Relaxed surfaces of BiCrO3 (Pnma)

Miller indices refer to the conventional cell with roughly a = 5.5 Å, b = 7.8 Å, c = 5.4 Å. A slab's termination, or an adsorbate's site, needn't be the most stable one. Unless it was free, the lattice is the bulk crystal's, which may come from another functional.

A (100) slab with OH added as an adsorbate (8 Bi, 8 Cr, 1 H and 25 O atoms, net moment 1 μB), relaxed in r2SCAN with the first 28 atoms held:
42
Lattice="5.4013 0 0 0 7.7328 0 0 0 25.0752" pbc="T T F"
O 1.726 4.041 6.173
O 1.726 7.558 6.173
Bi 2.691 1.934 6.644
O 4.965 5.8 6.966
O 0.606 1.933 7.246
Cr 0.166 3.931 7.199
Bi 2.715 5.8 7.243
Cr 0.166 7.668 7.199
O 3.742 0.446 8.175
O 3.742 3.42 8.175
O 0.986 4.144 8.858
O 0.987 7.454 8.858
Bi 5.254 1.933 9.602
O 3.12 5.8 9.702
Cr 2.657 0.01 9.865
Cr 2.657 3.856 9.865
O 2.201 1.933 10.054
Bi 5.336 5.798 10.236
O 4.285 0.3 11.015
O 4.285 3.568 11.014
O 1.584 4.167 11.56
O 1.585 7.434 11.561
Bi 2.636 1.932 12.34
O 4.902 5.8 12.522
Cr 5.357 3.876 12.71
Cr 5.357 7.723 12.71
O 0.42 1.933 12.873
Bi 2.553 5.799 12.974
O 3.711 3.604 13.748
O 3.763 0.401 13.774
O 1.087 4.356 14.358
O 0.89 7.438 14.47
Bi 5.358 1.738 15.229
O 3.22 5.861 15.175
Cr 2.748 3.745 15.319
Cr 2.714 0.028 15.43
O 2.182 1.974 15.365
Bi 5.307 6 16.022
O 4.333 0.155 16.436
O 3.674 3.876 16.672
O 1.596 7.43 16.982
H 2.103 7.283 17.786

A (100) slab (8 Bi, 8 Cr and 24 O atoms), relaxed in r2SCAN with the first 28 atoms held:
40
Lattice="5.4013 0 0 0 7.7328 0 0 0 25.0752" pbc="T T F"
O 1.726 4.041 6.173
O 1.726 7.558 6.173
Bi 2.691 1.934 6.644
O 4.965 5.8 6.966
O 0.606 1.933 7.246
Cr 0.166 3.931 7.199
Bi 2.715 5.8 7.243
Cr 0.166 7.668 7.199
O 3.742 0.446 8.175
O 3.742 3.42 8.175
O 0.986 4.144 8.858
O 0.987 7.454 8.858
Bi 5.254 1.933 9.602
O 3.12 5.8 9.702
Cr 2.657 0.01 9.865
Cr 2.657 3.856 9.865
O 2.201 1.933 10.054
Bi 5.336 5.798 10.236
O 4.285 0.3 11.015
O 4.285 3.568 11.014
O 1.584 4.167 11.56
O 1.585 7.434 11.561
Bi 2.636 1.932 12.34
O 4.902 5.8 12.522
Cr 5.357 3.876 12.71
Cr 5.357 7.723 12.71
O 0.42 1.933 12.873
Bi 2.553 5.799 12.974
O 3.69 0.278 13.72
O 3.688 3.589 13.72
O 1.042 4.315 14.399
O 1.044 7.284 14.4
Bi 0.012 1.932 15.334
O 3.306 5.799 15.333
Cr 2.867 0.063 15.377
Cr 2.865 3.801 15.378
O 2.264 1.932 15.608
Bi 5.391 5.798 15.93
O 4.427 0.173 16.405
O 4.425 3.691 16.405

A (100) slab (8 Bi, 8 Cr and 24 O atoms), relaxed in HSE06+D4 with the first 28 atoms held:
40
Lattice="5.4013 0 0 0 7.7328 0 0 0 25.0752" pbc="T T F"
O 1.726 4.041 6.173
O 1.726 7.558 6.173
Bi 2.691 1.934 6.644
O 4.965 5.8 6.966
O 0.606 1.933 7.246
Cr 0.166 3.931 7.199
Bi 2.715 5.8 7.243
Cr 0.166 7.668 7.199
O 3.742 0.446 8.175
O 3.742 3.42 8.175
O 0.986 4.144 8.858
O 0.987 7.454 8.858
Bi 5.254 1.933 9.602
O 3.12 5.8 9.702
Cr 2.657 0.01 9.865
Cr 2.657 3.856 9.865
O 2.201 1.933 10.054
Bi 5.336 5.798 10.236
O 4.285 0.3 11.015
O 4.285 3.568 11.014
O 1.584 4.167 11.56
O 1.585 7.434 11.561
Bi 2.636 1.932 12.34
O 4.902 5.8 12.522
Cr 5.357 3.876 12.71
Cr 5.357 7.723 12.71
O 0.42 1.933 12.873
Bi 2.553 5.799 12.974
O 3.683 0.278 13.693
O 3.683 3.588 13.693
O 1.04 4.316 14.385
O 1.04 7.283 14.385
Cr 2.858 0.069 15.342
Bi 0.005 1.934 15.293
Cr 2.858 3.798 15.342
O 3.293 5.8 15.299
O 2.248 1.933 15.568
Bi 5.364 5.8 15.874
O 4.425 0.176 16.352
O 4.425 3.69 16.352

A (100) slab with OH added as an adsorbate (8 Bi, 8 Cr, 1 H and 25 O atoms, net moment 1 μB), relaxed in HSE06+D4 with the first 28 atoms held:
42
Lattice="5.4013 0 0 0 7.7328 0 0 0 25.0752" pbc="T T F"
O 1.726 4.041 6.173
O 1.726 7.558 6.173
Bi 2.691 1.934 6.644
O 4.965 5.8 6.966
O 0.606 1.933 7.246
Cr 0.166 3.931 7.199
Bi 2.715 5.8 7.243
Cr 0.166 7.668 7.199
O 3.742 0.446 8.175
O 3.742 3.42 8.175
O 0.986 4.144 8.858
O 0.987 7.454 8.858
Bi 5.254 1.933 9.602
O 3.12 5.8 9.702
Cr 2.657 0.01 9.865
Cr 2.657 3.856 9.865
O 2.201 1.933 10.054
Bi 5.336 5.798 10.236
O 4.285 0.3 11.015
O 4.285 3.568 11.014
O 1.584 4.167 11.56
O 1.585 7.434 11.561
Bi 2.636 1.932 12.34
O 4.902 5.8 12.522
Cr 5.357 3.876 12.71
Cr 5.357 7.723 12.71
O 0.42 1.933 12.873
Bi 2.553 5.799 12.974
O 3.712 3.605 13.73
O 3.765 0.407 13.752
O 1.093 4.355 14.341
O 0.889 7.447 14.45
O 3.224 5.877 15.142
Bi 5.368 1.752 15.183
O 2.172 1.977 15.304
Cr 2.74 3.743 15.282
Cr 2.715 0.042 15.391
Bi 5.293 6.042 15.971
O 4.337 0.176 16.383
O 3.629 3.876 16.63
O 1.599 7.441 16.933
H 2.08 7.345 17.755
